Relaxed structures: Fm-3m Al(100) on Pnma CaH2(011)

12 cells of Al(100) on 2 of CaH2(011), with [010] along [01-1]; the film is strained by −1.4% and −4.0% in the plane and +3.2% along its normal. The learned potential PET-MAD placed the film on the substrate, for up to three pairs of terminations. DFT then relaxed up to 6 Å on each side of the interface, with the rest of the substrate held and the rest of the film rigid, and the same atoms of each slab alone.

The interface (Al72Ca48H96), relaxed in r2SCAN+rVV10:
216
Lattice="0 7.6349 0 -11.7693 0 0 0 0 43.2" pbc="T T F"
H -6.356 2.23 6.546
H -0.471 2.23 6.546
H -8.368 6.04 6.549
H -2.484 6.04 6.549
H -9.752 0.599 7.027
H -3.867 0.599 7.027
H -10.843 4.416 7.025
H -4.958 4.416 7.025
Ca -7.497 0.44 7.278
Ca -1.612 0.44 7.278
Ca -7.216 4.259 7.278
Ca -1.331 4.259 7.278
Ca -10.411 2.46 8.041
Ca -4.527 2.46 8.041
Ca -10.184 6.278 8.041
Ca -4.3 6.278 8.041
H -8.183 2.398 8.17
H -2.298 2.398 8.17
H -6.527 6.22 8.169
H -0.642 6.22 8.169
H -11.768 0.917 9.091
H -5.883 0.917 9.091
H -8.829 4.734 9.083
H -2.945 4.734 9.083
H -8.63 0.016 9.444
H -2.745 0.016 9.444
H -6.082 3.834 9.437
H -0.198 3.834 9.437
H -9.722 2.345 10.211
H -3.838 2.345 10.211
H -10.872 6.162 10.211
H -4.988 6.162 10.211
Ca -7.473 2.132 10.342
Ca -1.589 2.132 10.342
Ca -7.239 5.95 10.343
Ca -1.354 5.95 10.343
Ca -10.378 0.461 11.196
Ca -4.493 0.461 11.196
Ca -10.218 4.279 11.196
Ca -4.334 4.279 11.196
H -6.742 0.241 11.365
H -0.858 0.241 11.365
H -7.968 4.057 11.364
H -2.083 4.057 11.364
H -11.611 2.591 12.109
H -5.726 2.591 12.109
H -8.985 6.408 12.109
H -3.101 6.408 12.109
H -8.668 1.701 12.575
H -2.784 1.701 12.575
H -6.043 5.518 12.575
H -0.158 5.518 12.575
H -10.924 0.217 13.352
H -5.04 0.217 13.352
H -9.672 4.034 13.352
H -3.787 4.034 13.352
Ca -7.417 3.793 13.479
Ca -1.533 3.793 13.479
Ca -7.294 7.61 13.479
Ca -1.41 7.61 13.479
Ca -10.36 2.143 14.343
Ca -4.475 2.143 14.343
Ca -10.237 5.96 14.343
Ca -4.352 5.96 14.343
H -6.73 1.901 14.47
H -0.845 1.901 14.47
H -7.982 5.719 14.47
H -2.097 5.719 14.47
H -8.985 0.417 15.247
H -3.101 0.417 15.247
H -11.611 4.235 15.247
H -5.726 4.235 15.247
H -8.668 3.345 15.713
H -2.784 3.345 15.713
H -6.043 7.162 15.713
H -0.158 7.162 15.713
H -10.924 1.861 16.491
H -5.04 1.861 16.491
H -9.672 5.678 16.491
H -3.787 5.678 16.491
Ca -7.294 1.619 16.617
Ca -1.41 1.619 16.617
Ca -7.417 5.437 16.617
Ca -1.533 5.437 16.617
Ca -10.36 3.787 17.482
Ca -4.475 3.787 17.482
Ca -10.237 7.604 17.482
Ca -4.352 7.604 17.482
H -6.73 3.545 17.608
H -0.845 3.545 17.608
H -7.982 7.363 17.608
H -2.097 7.363 17.608
H -8.985 2.061 18.385
H -3.101 2.061 18.385
H -11.611 5.879 18.385
H -5.726 5.879 18.385
H -6.043 1.171 18.852
H -0.158 1.171 18.852
H -8.668 4.989 18.852
H -2.784 4.989 18.852
H -10.941 3.521 19.62
H -4.986 3.502 19.623
H -9.712 7.336 19.617
H -3.791 7.337 19.641
Ca -7.275 3.251 19.71
Ca -7.434 7.086 19.733
Ca -1.404 3.31 19.767
Ca -1.541 7.134 19.767
Ca -10.24 1.624 20.601
Ca -4.333 1.618 20.648
H -6.682 5.193 20.626
Ca -10.381 5.448 20.607
Ca -4.454 5.427 20.612
H -7.994 1.386 20.698
H -2.07 1.425 20.789
H -0.876 5.245 20.776
H -9.025 3.721 21.42
H -3.04 3.742 21.635
H -11.667 7.549 21.634
H -5.724 7.531 21.564
H -8.645 6.644 21.842
H -6.02 2.833 21.869
H -0.135 2.895 21.978
H -2.79 6.724 22.007
Ca -7.285 4.872 22.679
Ca -7.446 1.144 22.825
H -9.648 1.32 22.75
H -3.698 1.383 22.846
H -10.966 5.228 22.806
H -5.087 5.155 22.763
Ca -1.48 1.263 22.965
Ca -1.415 5.101 22.954
Ca -10.146 3.31 23.633
H -7.994 3.086 23.677
Ca -4.563 7.106 23.712
Ca -4.254 3.304 23.777
Ca -10.403 7.118 23.799
H -6.868 6.741 23.902
H -5.752 1.552 24.198
H -1.901 3.217 24.159
H -8.832 5.475 24.177
H -0.921 7.027 24.196
H -11.389 1.542 24.399
H -3.252 5.338 24.359
Al -7.739 6.116 25.383
Al -6.181 1.81 25.883
Al -1.496 3.352 26.041
Al -1.214 7.127 26.086
Al -8.636 0.701 26.219
Al -11.144 1.673 26.219
Al -5.981 4.389 26.242
Al -3.316 5.35 26.221
Al -3.32 1.28 26.341
Al -11.083 4.994 26.312
Al -8.801 3.389 26.5
Al -5.349 7.056 26.68
Al -11.034 7.232 28.09
Al -1.273 1.454 28.255
Al -3.235 3.389 28.254
Al -1.276 5.279 28.253
Al -11.108 3.377 28.436
Al -9.144 5.34 28.369
Al -3.2 7.171 28.407
Al -5.17 1.499 28.465
Al -7.107 3.406 28.529
Al -7.265 7.254 28.453
Al -9.162 1.542 28.587
Al -5.171 5.266 28.597
Al -1.29 3.393 30.423
Al -11.116 5.331 30.438
Al -1.242 7.216 30.41
Al -11.12 1.47 30.501
Al -7.176 1.485 30.519
Al -3.202 1.497 30.462
Al -9.143 3.449 30.53
Al -5.173 3.375 30.542
Al -7.17 5.326 30.499
Al -3.196 5.286 30.511
Al -9.172 7.203 30.505
Al -5.194 7.239 30.521
Al -9.126 1.493 32.548
Al -5.202 1.493 32.548
Al -1.279 1.493 32.548
Al -11.087 3.402 32.548
Al -7.164 3.402 32.548
Al -3.241 3.402 32.548
Al -9.126 5.31 32.548
Al -5.202 5.31 32.548
Al -1.279 5.31 32.548
Al -11.087 7.219 32.548
Al -7.164 7.219 32.548
Al -3.241 7.219 32.548
Al -11.089 1.492 34.61
Al -7.165 1.492 34.61
Al -3.242 1.492 34.61
Al -9.127 3.401 34.61
Al -5.204 3.401 34.61
Al -1.281 3.401 34.61
Al -11.089 5.309 34.61
Al -7.165 5.309 34.61
Al -3.242 5.309 34.61
Al -9.127 7.218 34.61
Al -5.204 7.218 34.61
Al -1.281 7.218 34.61
Al -9.124 1.491 36.681
Al -5.201 1.491 36.681
Al -1.278 1.491 36.681
Al -11.086 3.4 36.681
Al -7.163 3.4 36.681
Al -3.24 3.4 36.681
Al -9.124 5.308 36.681
Al -5.201 5.308 36.681
Al -1.278 5.308 36.681
Al -11.086 7.217 36.681
Al -7.163 7.217 36.681
Al -3.24 7.217 36.681

The strained slab of Fm-3m Al(100) alone (Al72), relaxed in r2SCAN+rVV10:
72
Lattice="0 7.6349 0 -11.7693 0 0 0 0 24" pbc="T T F"
Al -11.077 1.497 6.962
Al -7.154 1.497 6.962
Al -3.231 1.497 6.962
Al -9.115 3.406 6.962
Al -5.192 3.406 6.962
Al -1.269 3.406 6.962
Al -11.077 5.315 6.962
Al -7.154 5.315 6.962
Al -3.231 5.315 6.962
Al -9.115 7.224 6.962
Al -5.192 7.224 6.962
Al -1.269 7.224 6.962
Al -9.116 1.497 8.995
Al -5.192 1.497 8.995
Al -1.269 1.497 8.995
Al -11.077 3.406 8.995
Al -7.154 3.406 8.995
Al -3.231 3.406 8.995
Al -9.116 5.315 8.995
Al -5.192 5.315 8.995
Al -1.269 5.315 8.995
Al -11.077 7.224 8.995
Al -7.154 7.224 8.995
Al -3.231 7.224 8.995
Al -11.077 1.497 11.024
Al -7.154 1.497 11.024
Al -3.231 1.497 11.024
Al -9.116 3.406 11.024
Al -5.193 3.406 11.024
Al -1.27 3.406 11.024
Al -11.077 5.315 11.024
Al -7.154 5.315 11.024
Al -3.231 5.315 11.024
Al -9.116 7.224 11.024
Al -5.193 7.224 11.024
Al -1.27 7.224 11.024
Al -9.116 1.497 13.025
Al -5.193 1.497 13.025
Al -1.27 1.497 13.025
Al -11.077 3.406 13.025
Al -7.154 3.406 13.025
Al -3.231 3.406 13.025
Al -9.116 5.315 13.025
Al -5.193 5.315 13.025
Al -1.27 5.315 13.025
Al -11.077 7.224 13.025
Al -7.154 7.224 13.025
Al -3.231 7.224 13.025
Al -11.079 1.497 15.087
Al -7.156 1.497 15.087
Al -3.233 1.497 15.087
Al -9.117 3.406 15.087
Al -5.194 3.406 15.087
Al -1.271 3.406 15.087
Al -11.079 5.314 15.087
Al -7.156 5.314 15.087
Al -3.233 5.314 15.087
Al -9.117 7.223 15.087
Al -5.194 7.223 15.087
Al -1.271 7.223 15.087
Al -9.115 1.495 17.158
Al -5.191 1.495 17.158
Al -1.268 1.495 17.158
Al -11.076 3.404 17.158
Al -7.153 3.404 17.158
Al -3.23 3.404 17.158
Al -9.115 5.313 17.158
Al -5.191 5.313 17.158
Al -1.268 5.313 17.158
Al -11.076 7.222 17.158
Al -7.153 7.222 17.158
Al -3.23 7.222 17.158
